Relaxed structures: R-3m PdCoO2(01-15) on P-31m Ta2N(11-2-1)

5 cells of PdCoO2(01-15) on 2 of Ta2N(11-2-1), with [1-321] along [2-1-13]; the film is strained by +2.5% and −1.4% in the plane and +0.0% along its normal. The learned potential PET-MAD placed the film on the substrate, for up to three pairs of terminations. DFT then relaxed up to 6 Å on each side of the interface, with the rest of the substrate held and the rest of the film rigid, and the same atoms of each slab alone.

The strained slab of R-3m PdCoO2(01-15) alone (30 Co, 60 O and 30 Pd atoms), relaxed in r2SCAN+rVV10:
120
Lattice="7.2185 0 0 -2.8547 14.152 0 0 0 24" pbc="T T F"
Pd 5.248 1.373 6.504
Pd 4.677 4.203 6.504
Pd 4.106 7.034 6.504
Pd 3.535 9.864 6.504
Pd 2.964 12.695 6.504
O 1.103 0.531 7.19
O 0.533 3.362 7.19
O -0.038 6.192 7.19
O -0.609 9.023 7.19
O -1.18 11.853 7.19
O 3.473 1.01 7.422
Co 1.95 2.175 7.375
O 2.901 3.841 7.422
Co 1.379 5.006 7.375
O 2.331 6.671 7.422
Co 0.808 7.836 7.376
O 1.76 9.501 7.422
Co 0.237 10.666 7.376
O 1.189 12.332 7.422
Co -0.334 13.497 7.375
Pd 6.793 0.216 8.382
Pd 6.222 3.047 8.382
Pd 5.651 5.877 8.382
Pd 5.08 8.707 8.382
Pd 4.509 11.538 8.382
O 2.162 2.22 9.206
O 1.591 5.05 9.206
O 1.02 7.88 9.206
O 0.449 10.711 9.207
O -0.122 13.541 9.206
Co 3.646 1.047 9.32
Co 3.076 3.877 9.32
Co 2.504 6.708 9.32
Co 1.934 9.538 9.32
Co 1.363 12.368 9.32
O 4.569 2.706 9.459
O 3.998 5.537 9.459
O 3.427 8.367 9.459
O 2.856 11.198 9.459
O 2.285 14.028 9.459
Pd 0.562 1.89 10.342
Pd -0.009 4.72 10.342
Pd -0.58 7.551 10.342
Pd -1.151 10.381 10.342
Pd -1.722 13.211 10.342
O 3.771 1.073 11.208
O 3.2 3.903 11.208
O 2.629 6.734 11.208
O 2.058 9.564 11.208
O 1.487 12.395 11.208
Co 4.687 2.732 11.338
Co 4.116 5.562 11.338
Co 3.546 8.392 11.338
Co 2.975 11.223 11.338
Co 2.404 14.053 11.338
O 6.177 1.56 11.465
O 5.606 4.39 11.465
O 5.035 7.221 11.465
O 4.464 10.051 11.465
O 3.893 12.882 11.465
Pd 2.168 0.743 12.346
Pd 1.597 3.574 12.346
Pd 1.026 6.404 12.346
Pd 0.455 9.234 12.346
Pd -0.116 12.065 12.346
O 4.811 2.757 13.217
O 4.24 5.588 13.217
O 3.669 8.418 13.217
O 3.098 11.249 13.217
O 2.527 14.079 13.217
Co 6.302 1.587 13.354
Co 5.731 4.417 13.354
Co 5.16 7.247 13.354
Co 4.589 10.078 13.354
Co 4.018 12.908 13.354
O 0.56 0.412 13.475
O -0.011 3.243 13.475
O -0.582 6.073 13.475
O -1.153 8.904 13.475
O -1.724 11.734 13.475
Pd 3.202 2.428 14.333
Pd 2.631 5.258 14.333
Pd 2.06 8.088 14.333
Pd 1.489 10.919 14.333
Pd 0.918 13.749 14.333
O 6.416 1.611 15.245
O 5.845 4.441 15.245
O 5.274 7.272 15.245
O 4.703 10.102 15.245
O 4.132 12.933 15.245
Co 0.689 0.44 15.381
Co 0.118 3.271 15.381
Co -0.453 6.101 15.381
Co -1.024 8.931 15.381
Co -1.594 11.762 15.381
O 1.595 2.097 15.461
O 1.025 4.927 15.461
O 0.454 7.758 15.461
O -0.117 10.588 15.461
O -0.688 13.418 15.461
Pd 4.75 1.27 16.306
Pd 4.179 4.1 16.306
Pd 3.608 6.931 16.306
Pd 3.037 9.761 16.306
Pd 2.466 12.591 16.306
O 0.911 0.485 17.233
O 0.341 3.316 17.233
O -0.23 6.146 17.233
O -0.801 8.976 17.233
O -1.372 11.807 17.233
Co 1.823 2.142 17.271
Co 1.252 4.972 17.271
Co 0.681 7.802 17.271
Co 0.111 10.633 17.271
Co -0.46 13.463 17.271
O 3.233 0.956 17.485
O 2.662 3.786 17.485
O 2.091 6.617 17.485
O 1.52 9.447 17.485
O 0.95 12.278 17.485

The interface (30 Co, 30 N, 60 O, 30 Pd and 60 Ta atoms), relaxed in r2SCAN+rVV10:
210
Lattice="7.2185 0 0 -2.8547 14.152 0 0 0 38.4" pbc="T T F"
N -0.886 6.639 7.66
N -2.313 13.715 7.66
N 4.2 0.532 8.451
Ta 6.345 0.719 8.471
N 6.107 2.861 8.45
N 2.772 7.608 8.451
Ta 4.918 7.795 8.471
N 4.68 9.937 8.45
Ta 0.98 3.062 8.595
Ta 2.986 5.516 8.601
Ta -0.448 10.138 8.595
Ta 1.559 12.592 8.601
Ta 2.053 0.318 8.748
Ta 5.898 5.008 8.746
Ta 0.626 7.394 8.748
Ta 4.47 12.085 8.746
Ta 4.012 2.632 8.892
Ta 2.584 9.708 8.892
N 2.489 3.873 9.798
N 1.062 10.949 9.798
Ta 0.961 5.123 10.695
Ta -0.466 12.199 10.695
Ta 4.31 0.427 10.763
Ta 6.229 2.77 10.76
Ta 2.882 7.503 10.763
Ta 4.802 9.846 10.76
N 2.176 0.179 10.911
N 6.049 4.912 10.911
N 0.749 7.255 10.911
N 4.622 11.988 10.911
Ta 1.995 2.3 11.114
Ta 3.935 4.662 11.114
Ta -1.396 7.052 11.105
Ta 0.567 9.376 11.114
Ta 2.507 11.738 11.114
Ta -2.824 14.128 11.105
N 5.793 1.172 12.107
N 4.365 8.248 12.107
Ta 2.39 0.013 13.076
Ta 4.321 2.372 13.077
Ta 6.251 4.73 13.076
Ta 0.963 7.089 13.076
Ta 2.893 9.448 13.077
Ta 4.824 11.806 13.076
N 2.188 2.144 13.297
N 4.118 4.513 13.27
N 0.758 9.219 13.29
N 2.69 11.58 13.294
Ta 1.984 4.284 13.414
Ta 3.914 6.651 13.434
Ta 0.557 11.354 13.416
Ta 2.48 13.721 13.417
Ta 0.051 1.932 13.452
Ta -1.376 9.008 13.472
N 0.498 5.503 14.4
N -0.925 12.561 14.394
Ta 2.417 1.993 15.446
Ta 4.293 4.329 15.391
Ta 1 9.071 15.43
Ta 2.919 11.404 15.442
Ta -2.385 13.79 15.38
Ta -0.956 6.691 15.463
N 2.682 13.563 15.529
N 0.278 1.741 15.624
N 4.131 6.488 15.576
N -1.159 8.816 15.639
Ta 0.151 3.886 15.739
Ta 1.963 6.272 15.731
Ta 0.555 13.332 15.701
Ta 5.343 1.546 15.78
Ta 3.919 8.617 15.787
Ta -1.373 10.986 15.764
N 3.842 2.764 16.826
N 2.461 9.829 16.82
Ta 2.912 13.419 17.634
Ta 4.245 6.244 17.68
Ta 0.454 1.62 17.798
N 2.075 6.085 17.82
Ta -0.951 8.795 17.776
N 0.713 13.226 17.779
Ta 5.491 3.552 17.885
Ta 2.408 3.985 17.913
N -1.085 10.877 17.936
Ta 1.021 11.11 17.918
N 0.334 3.76 17.951
Ta -1.329 12.935 17.988
Ta 0.032 5.894 18.142
Ta 1.94 8.191 18.125
Ta 3.395 1.098 18.19
Ta 3.99 10.525 18.174
O 4.202 12.415 19.101
O 6.494 0.893 19.386
O 5.384 6.29 19.45
O 4.936 9.027 19.358
O 3.187 3.083 19.737
Co 3.87 7.462 19.831
Co 2.25 10.158 19.791
Co 4.941 1.976 19.876
O 5.764 3.621 19.856
Co 4.26 4.723 19.852
O 1.536 11.814 19.879
Co 2.595 13.378 19.88
O 3.978 0.375 20.021
O 2.881 5.896 20.13
O 2.295 8.381 20.062
Pd 0.805 1.124 20.727
Pd -0.304 6.706 20.804
Pd -0.909 9.479 20.806
Pd -1.573 12.47 20.769
Pd 0.171 3.938 20.981
O 3.019 10.374 21.655
O 4.761 1.893 21.838
O 4.224 4.68 21.812
Co 3.836 0.247 21.929
Co 3.271 3.048 21.906
Co 2.766 5.874 21.947
O 3.687 7.523 21.858
Co 2.176 8.663 21.936
Co 1.535 11.573 21.883
O 2.456 13.217 21.858
O 2.337 1.405 22.009
O 1.807 4.236 22.042
O 1.254 7.025 22.048
O 0.648 9.859 22.006
O 0.034 12.735 22.007
Pd 4.633 10.699 22.829
Pd 6.365 2.2 22.942
Pd 5.804 5.04 22.941
Pd 4.058 13.527 22.946
Pd 5.246 7.87 22.954
O 3.72 0.192 23.785
O 3.167 3.022 23.766
O 2.591 5.849 23.821
O 2.025 8.7 23.788
O 1.447 11.515 23.753
Co 2.237 1.366 23.906
Co 1.68 4.197 23.918
Co 1.113 7.026 23.924
Co 0.529 9.862 23.9
Co -0.055 12.685 23.898
O 0.764 2.537 24.04
O 0.196 5.374 24.048
O -0.364 8.204 24.046
O -0.978 11.025 24.015
O -1.531 13.862 24.037
Pd 5.337 0.525 24.913
Pd 4.766 3.356 24.913
Pd 4.195 6.186 24.913
Pd 3.624 9.016 24.913
Pd 3.053 11.847 24.913
O 2.126 1.342 25.793
O 1.555 4.172 25.793
O 0.984 7.003 25.793
O 0.414 9.833 25.793
O -0.157 12.663 25.793
Co 0.635 2.513 25.918
Co 0.064 5.343 25.918
Co -0.507 8.173 25.918
Co -1.078 11.004 25.918
Co -1.649 13.834 25.918
O 6.938 0.855 26.055
O 6.367 3.685 26.055
O 5.796 6.515 26.055
O 5.226 9.346 26.055
O 4.654 12.176 26.055
Pd 3.733 1.671 26.912
Pd 3.162 4.502 26.912
Pd 2.591 7.332 26.912
Pd 2.02 10.162 26.912
Pd 1.45 12.993 26.912
O 0.52 2.488 27.798
O -0.051 5.319 27.798
O -0.622 8.149 27.798
O -1.193 10.98 27.798
O -1.764 13.81 27.798
Co 6.818 0.829 27.941
Co 6.247 3.66 27.941
Co 5.676 6.49 27.941
Co 5.105 9.32 27.941
Co 4.535 12.151 27.941
O 5.33 2.001 28.061
O 4.76 4.832 28.061
O 4.189 7.662 28.061
O 3.618 10.492 28.061
O 3.047 13.323 28.061
Pd 2.751 -0.001 28.878
Pd 2.181 2.829 28.878
Pd 1.61 5.66 28.878
Pd 1.039 8.49 28.878
Pd 0.468 11.321 28.878
O 6.641 0.792 29.837
O 6.07 3.623 29.837
O 5.499 6.453 29.837
O 4.928 9.284 29.837
O 4.357 12.114 29.837
Co 5.119 1.957 29.897
Co 4.548 4.787 29.897
Co 3.977 7.617 29.897
Co 3.406 10.448 29.897
Co 2.835 13.278 29.897
O 4.274 0.312 30.098
O 3.703 3.142 30.098
O 3.133 5.973 30.098
O 2.562 8.803 30.098
O 1.991 11.633 30.098
Pd 1.197 1.152 30.742
Pd 0.626 3.982 30.742
Pd 0.055 6.812 30.742
Pd -0.516 9.643 30.742
Pd -1.087 12.473 30.742

The strained slab of R-3m PdCoO2(01-15) alone (30 Co, 60 O and 30 Pd atoms), relaxed in r2SCAN+rVV10:
120
Lattice="7.2185 0 0 -2.8547 14.152 0 0 0 24" pbc="T T F"
O 6.414 0.73 6.541
O 5.843 3.561 6.541
O 5.272 6.391 6.541
O 4.701 9.222 6.541
O 4.13 12.052 6.541
Co 4.995 1.917 6.725
Co 4.424 4.747 6.725
Co 3.853 7.577 6.726
Co 3.282 10.408 6.725
Co 2.711 13.238 6.725
O 4.071 0.257 6.769
O 3.5 3.088 6.769
O 2.929 5.918 6.769
O 2.358 8.748 6.769
O 1.787 11.579 6.769
Pd 0.727 1.046 7.698
Pd 0.156 3.876 7.698
Pd -0.415 6.706 7.698
Pd -0.986 9.537 7.698
Pd -1.557 12.367 7.698
O 4.798 1.876 8.543
O 4.228 4.706 8.543
O 3.657 7.536 8.543
O 3.086 10.367 8.543
O 2.515 13.197 8.543
Co 3.885 0.218 8.624
Co 3.314 3.048 8.624
Co 2.743 5.879 8.624
Co 2.172 8.709 8.624
Co 1.601 11.54 8.624
O 2.392 1.389 8.766
O 1.821 4.219 8.766
O 1.25 7.05 8.766
O 0.679 9.88 8.766
O 0.108 12.71 8.766
Pd 6.398 2.205 9.662
Pd 5.827 5.036 9.662
Pd 5.256 7.866 9.662
Pd 4.686 10.696 9.662
Pd 4.115 13.527 9.662
O 3.761 0.192 10.528
O 3.19 3.022 10.528
O 2.619 5.852 10.528
O 2.048 8.683 10.528
O 1.477 11.513 10.528
Co 2.28 1.365 10.643
Co 1.709 4.195 10.643
Co 1.138 7.026 10.643
Co 0.567 9.856 10.643
Co -0.004 12.687 10.643
O 0.787 2.536 10.778
O 0.216 5.366 10.778
O -0.355 8.196 10.778
O -0.926 11.027 10.778
O -1.497 13.857 10.778
Pd 5.36 0.521 11.654
Pd 4.789 3.351 11.654
Pd 4.218 6.182 11.654
Pd 3.647 9.012 11.654
Pd 3.076 11.842 11.654
O 2.15 1.337 12.533
O 1.579 4.168 12.533
O 1.008 6.998 12.533
O 0.437 9.829 12.533
O -0.134 12.659 12.533
Co 0.658 2.508 12.658
Co 0.087 5.339 12.658
Co -0.484 8.169 12.658
Co -1.055 10.999 12.658
Co -1.626 13.83 12.658
O 6.962 0.85 12.796
O 6.391 3.681 12.796
O 5.82 6.511 12.796
O 5.249 9.341 12.796
O 4.678 12.172 12.796
Pd 3.756 1.667 13.652
Pd 3.186 4.497 13.652
Pd 2.615 7.328 13.652
Pd 2.044 10.158 13.652
Pd 1.473 12.988 13.652
O 0.543 2.484 14.538
O -0.028 5.314 14.538
O -0.599 8.145 14.538
O -1.17 10.975 14.538
O -1.741 13.806 14.538
Co 6.841 0.825 14.681
Co 6.271 3.655 14.681
Co 5.7 6.486 14.681
Co 5.129 9.316 14.681
Co 4.558 12.146 14.681
O 5.354 1.997 14.801
O 4.783 4.827 14.801
O 4.212 7.658 14.801
O 3.641 10.488 14.801
O 3.07 13.318 14.801
Pd 2.204 2.825 15.618
Pd 1.633 5.655 15.618
Pd 1.062 8.486 15.618
Pd 0.491 11.316 15.618
Pd -0.08 14.147 15.618
O 6.665 0.788 16.578
Co 5.142 1.952 16.638
O 6.094 3.618 16.578
Co 4.571 4.783 16.638
O 5.523 6.449 16.578
Co 4 7.613 16.638
O 4.952 9.279 16.578
Co 3.429 10.443 16.638
O 4.381 12.11 16.578
Co 2.858 13.274 16.638
O 4.298 0.307 16.838
O 3.727 3.138 16.838
O 3.156 5.968 16.838
O 2.585 8.799 16.838
O 2.014 11.629 16.838
Pd 1.22 1.147 17.482
Pd 0.649 3.978 17.482
Pd 0.078 6.808 17.482
Pd -0.493 9.638 17.482
Pd -1.064 12.469 17.482

The interface (30 Co, 30 N, 60 O, 30 Pd and 60 Ta atoms), relaxed in r2SCAN+rVV10:
210
Lattice="7.2185 0 0 -2.8547 14.152 0 0 0 35.84" pbc="T T F"
N 4.205 0.494 6.659
N 6.146 2.866 6.654
Ta 1.016 3.058 6.702
Ta 2.999 5.482 6.705
N 2.778 7.57 6.659
N 4.719 9.942 6.654
Ta -0.412 10.134 6.702
Ta 1.572 12.558 6.705
Ta 6.331 0.732 6.802
Ta 4.903 7.808 6.802
Ta 2.052 0.359 7.001
Ta 5.851 5.004 7
Ta 0.624 7.435 7.001
Ta 4.424 12.08 7
Ta 4.027 2.621 7.077
Ta 2.599 9.697 7.077
N 2.494 3.872 7.964
N 1.066 10.948 7.964
Ta 6.248 2.764 8.947
Ta 0.988 5.1 8.915
Ta 4.821 9.84 8.947
Ta -0.439 12.176 8.915
Ta 4.319 0.408 8.953
Ta 2.892 7.484 8.953
N 2.18 0.165 9.087
N 6.062 4.912 9.086
N 0.753 7.241 9.087
N 4.635 11.988 9.086
Ta 2.003 2.311 9.31
Ta 3.925 4.654 9.311
Ta -1.385 7.043 9.316
Ta 0.576 9.387 9.31
Ta 2.498 11.73 9.311
Ta -2.813 14.119 9.316
N 5.793 1.171 10.295
N 4.366 8.247 10.295
Ta 2.39 0.013 11.264
Ta 4.321 2.372 11.264
Ta 6.251 4.73 11.264
Ta 0.963 7.089 11.264
Ta 2.893 9.448 11.264
Ta 4.824 11.806 11.264
N 2.182 2.153 11.449
N 4.112 4.511 11.449
N 0.755 9.229 11.449
N 2.685 11.588 11.449
Ta 0.043 1.934 11.635
Ta 1.974 4.293 11.635
Ta 3.904 6.651 11.635
Ta -1.384 9.01 11.635
Ta 0.546 11.368 11.635
Ta 2.477 13.727 11.635
N 0.514 5.482 12.626
N -0.905 12.58 12.606
Ta -2.371 13.817 13.534
Ta 4.279 4.352 13.57
Ta -0.974 6.691 13.557
Ta 0.999 9.061 13.612
Ta 2.888 11.4 13.581
Ta 2.358 1.965 13.655
N 4.087 6.493 13.727
N 2.683 13.572 13.741
N 0.243 1.728 13.777
N -1.152 8.829 13.77
Ta 3.906 8.631 13.94
Ta -1.298 11.011 13.942
Ta 5.353 1.593 13.954
Ta 0.17 3.874 13.966
Ta 1.933 6.305 14.015
Ta 0.53 13.377 13.978
N 3.836 2.791 15.014
N 2.442 9.802 15.029
Ta 4.268 6.386 15.832
Ta 2.903 13.305 15.804
Ta 2.337 4.036 15.857
Ta -0.851 8.749 15.909
Ta 5.478 3.716 16.042
Ta 0.979 11.093 15.995
Ta 4.087 10.53 16.114
N -1.11 10.861 16.108
N 0.784 13.229 16.103
N 0.273 3.839 16.154
N 2.14 6.11 16.194
Ta 3.597 1.171 16.391
Ta 1.964 8.184 16.455
N 0.055 0.12 16.683
Ta -1.222 12.938 16.688
N 5.69 7.214 16.874
Ta 0.025 5.916 17.011
Ta 0.598 1.944 17.062
Pd 4.289 8.396 17.896
Pd 3.074 11.49 18.036
Pd 4.655 5.125 18.07
Pd 5.213 2.496 18.163
Pd 2.841 14.132 18.204
O 2.239 8.057 18.515
O -1.355 13.07 18.682
O 0.483 4.767 18.751
O -0.075 7.305 18.779
Co 0.666 9.121 18.783
O -0.803 10.25 18.785
Co 2.439 0.615 18.861
O 0.979 1.853 18.932
Co 1.955 3.495 18.905
Co 0.104 11.872 18.852
Co 1.468 6.343 19.025
O 2.889 5.115 19.144
O 1.545 10.733 19.123
O 1.048 13.583 19.081
O 3.354 2.246 19.152
Pd 5.544 7.068 20
Pd 4.915 9.968 20.006
Pd 4.337 12.745 20.028
Pd 6.157 4.309 20.065
Pd 6.664 1.494 20.194
O 0.87 9.055 20.794
O 2.567 0.611 20.878
O 2.026 3.487 20.902
O 1.501 6.295 20.922
O 0.265 11.949 20.871
Co 3.485 2.276 21.011
Co 2.974 5.113 21.018
Co 2.371 7.935 21.008
Co 1.738 10.749 20.982
Co 1.185 13.591 20.984
O 4.47 3.929 21.132
O 3.896 6.785 21.12
O 3.266 9.61 21.102
O 2.689 12.41 21.122
O 4.978 1.102 21.154
Pd 1.007 0.27 22.045
Pd -0.115 5.973 22.042
Pd -0.71 8.771 21.975
Pd -1.29 11.615 22.03
Pd 0.458 3.154 22.069
O 3.639 2.311 22.897
O 3.082 5.141 22.897
O 2.497 7.969 22.864
O 1.912 10.785 22.872
O 1.341 13.62 22.875
Co 5.115 1.127 23.019
Co 4.566 3.963 23.015
Co 3.998 6.802 23.008
Co 3.408 9.629 22.998
Co 2.827 12.446 23.006
O 6.047 2.789 23.149
O 5.483 5.631 23.14
O 4.908 8.463 23.13
O 4.317 11.279 23.141
O 3.748 14.101 23.144
Pd 2.034 1.974 24.019
Pd 1.463 4.805 24.019
Pd 0.892 7.635 24.019
Pd 0.322 10.466 24.019
Pd -0.249 13.296 24.019
O 5.248 1.158 24.89
O 4.677 3.989 24.89
O 4.106 6.819 24.89
O 3.535 9.649 24.89
O 2.964 12.48 24.89
Co 6.168 2.818 25.027
Co 5.597 5.648 25.027
Co 5.026 8.479 25.027
Co 4.455 11.309 25.027
Co 3.884 14.139 25.027
O 0.426 1.644 25.148
O -0.145 4.474 25.148
O -0.716 7.304 25.148
O -1.286 10.135 25.148
O -1.857 12.965 25.148
Pd 3.639 0.829 26.006
Pd 3.068 3.659 26.006
Pd 2.497 6.489 26.006
Pd 1.926 9.32 26.006
Pd 1.355 12.15 26.006
O 6.853 0.012 26.918
O 6.282 2.842 26.918
O 5.711 5.673 26.918
O 5.14 8.503 26.918
O 4.569 11.333 26.918
O 2.033 0.497 27.134
Co 0.556 1.671 27.054
O 1.462 3.328 27.134
Co -0.015 4.502 27.054
O 0.891 6.158 27.134
Co -0.586 7.332 27.054
O 0.32 8.989 27.134
Co -1.157 10.163 27.054
O -0.251 11.819 27.134
Co -1.728 12.993 27.054
Pd 4.616 2.501 27.979
Pd 4.045 5.331 27.979
Pd 3.474 8.162 27.979
Pd 2.904 10.992 27.979
Pd 2.333 13.823 27.979
Co 2.26 0.542 28.944
O 0.778 1.716 28.906
Co 1.69 3.373 28.944
O 0.207 4.547 28.906
Co 1.119 6.203 28.944
O -0.364 7.377 28.906
Co 0.548 9.034 28.944
O -0.935 10.208 28.906
Co -0.023 11.864 28.944
O -1.506 13.038 28.906
O 3.099 2.187 29.158
O 2.529 5.018 29.158
O 1.958 7.848 29.158
O 1.387 10.678 29.158
O 0.816 13.509 29.158
